Relaxed structures from a DFT study of N in place of O at the 180° domain wall on (010) in polar orthorhombic (Pca21) HfO2

They can include metastable forms and reference structures, such as a clean host or a free molecule. Learned potentials proposed many of the starting structures, and made any amorphous part.

The defect with the wall at one place (Hf56NO111, charge -1), relaxed in r2SCAN+rVV10:
168
Lattice="5.0433 5.2312 0 -5.0433 5.2312 0 0.0001 0.0002 35.0619" pbc="T T T"
O -1.209 1.365 0.222
O -3.73 6.478 0.221
O 1.313 6.478 0.221
O -1.209 6.596 0.222
Hf 0.091 2.793 1.157
Hf -2.431 5.049 1.157
Hf 2.612 5.049 1.157
Hf 0.09 8.024 1.157
O -3.079 3.277 2.104
O 1.964 3.277 2.105
O -0.558 4.563 2.105
O -0.558 9.794 2.105
O -0.553 1.94 2.872
O -3.075 5.899 2.872
O 1.968 5.899 2.872
O -0.553 7.171 2.873
Hf 0.108 0.168 3.848
Hf 0.108 5.399 3.848
Hf -2.414 7.669 3.848
Hf 2.629 7.669 3.847
O -1.147 3.839 4.785
O -3.669 3.996 4.785
O 1.374 3.996 4.784
O -1.147 9.071 4.785
O -1.162 1.224 5.2
O -1.162 6.455 5.201
O -3.683 6.612 5.201
O 1.36 6.611 5.2
Hf 0.104 2.781 6.181
Hf -2.415 5.052 6.181
Hf 2.626 5.053 6.179
Hf 0.106 8.012 6.181
O -3.098 3.289 7.134
O 1.943 3.291 7.134
O -0.575 4.543 7.135
O -0.58 9.772 7.134
O -0.594 1.916 7.858
O -3.113 5.914 7.859
O 1.931 5.913 7.862
O -0.589 7.148 7.862
Hf 0.092 0.162 8.867
Hf 0.1 5.393 8.874
Hf -2.426 7.671 8.866
Hf 2.614 7.665 8.872
O -1.15 3.828 9.795
O -3.679 3.998 9.792
O 1.372 3.998 9.806
O -1.156 9.061 9.799
O 3.867 6.447 10.206
O -1.175 6.451 10.209
O -3.699 6.615 10.199
O 1.347 6.609 10.214
Hf 0.096 2.778 11.207
Hf -2.43 5.05 11.187
Hf 2.629 5.04 11.218
Hf 0.092 8.017 11.213
O -3.105 3.283 12.134
O -0.596 4.542 12.145
O -0.584 9.77 12.15
O 1.907 3.296 12.17
O -3.131 5.917 12.84
O -0.632 1.914 12.872
O 1.909 5.913 12.887
O -0.595 7.144 12.888
Hf 0.104 0.203 13.93
Hf 0.078 5.397 13.874
Hf -2.463 7.645 13.92
Hf 2.59 7.667 13.876
O -3.709 3.945 14.799
O -1.187 3.856 14.808
O 1.342 4.021 14.838
O -1.189 9.082 14.853
O -1.143 6.463 15.246
O 3.815 6.476 15.242
N -3.703 6.593 15.249
O 1.336 6.605 15.25
Hf 0.097 2.76 16.162
Hf -2.469 5.089 16.165
Hf 2.591 5.057 16.201
Hf 0.08 8.02 16.191
O -3.137 3.315 17.182
O 1.926 3.322 17.211
O -0.586 4.571 17.179
O -0.598 9.789 17.186
O -0.587 1.942 17.92
O 1.934 5.929 17.925
O -0.586 7.185 17.929
O -3.083 5.904 17.959
Hf 0.1 0.185 18.869
Hf 0.087 5.406 18.856
Hf -2.429 7.678 18.879
Hf 2.617 7.689 18.863
O -1.176 3.856 19.855
O -3.697 4.006 19.857
O 1.344 4.01 19.858
O -1.174 9.091 19.854
O -1.156 1.243 20.27
O -1.155 6.471 20.278
O -3.682 6.624 20.285
O 1.369 6.629 20.271
Hf 0.096 2.8 21.201
Hf -2.424 5.067 21.199
Hf 2.619 5.07 21.196
Hf 0.099 8.026 21.197
O -3.082 3.297 22.186
O 1.961 3.298 22.185
O -0.563 4.567 22.187
O -0.561 9.799 22.184
O -0.559 1.96 22.955
O -3.079 5.902 22.956
O 1.962 5.903 22.953
O -0.557 7.192 22.956
Hf 0.09 0.186 23.889
Hf 0.09 5.419 23.891
Hf -2.432 7.674 23.889
Hf 2.611 7.674 23.89
O -3.729 3.872 24.837
O 1.314 3.873 24.837
O -1.207 3.986 24.838
O 3.837 3.987 24.838
O -1.176 1.25 25.29
O -1.176 6.481 25.291
O -3.697 6.609 25.291
O 1.346 6.608 25.291
Hf 0.043 2.8 26.2
Hf -2.479 5.057 26.199
Hf 2.565 5.057 26.2
Hf 0.043 8.031 26.2
O -1.832 3.287 27.172
O -4.353 4.568 27.173
O 0.691 4.568 27.173
O -1.831 8.518 27.173
O 0.675 1.953 27.944
O -1.846 5.901 27.944
O 3.197 5.901 27.944
O 0.675 7.184 27.944
Hf 0.019 0.179 28.891
Hf 0.019 5.41 28.891
Hf -2.503 7.674 28.89
Hf 2.541 7.674 28.89
O 1.284 3.854 29.847
O -1.237 3.997 29.847
O 3.806 3.997 29.847
O 1.284 9.085 29.847
O -1.241 1.382 30.274
O -3.762 6.469 30.274
O 1.281 6.469 30.274
O -1.241 6.613 30.274
Hf 0.02 2.792 31.219
Hf -2.501 5.057 31.218
Hf 2.542 5.057 31.218
Hf 0.02 8.023 31.219
O -1.844 3.284 32.177
O -4.365 4.564 32.178
O 0.678 4.564 32.178
O -1.844 8.516 32.177
O 0.688 1.95 32.949
O -1.833 5.896 32.949
O 3.21 5.897 32.948
O 0.688 7.181 32.949
Hf 0.042 0.179 33.91
Hf 0.042 5.41 33.91
Hf -2.48 7.666 33.909
Hf 2.564 7.666 33.909
O -1.178 3.86 34.83
O -3.7 3.984 34.83
O 1.344 3.984 34.83
O -1.178 9.091 34.83
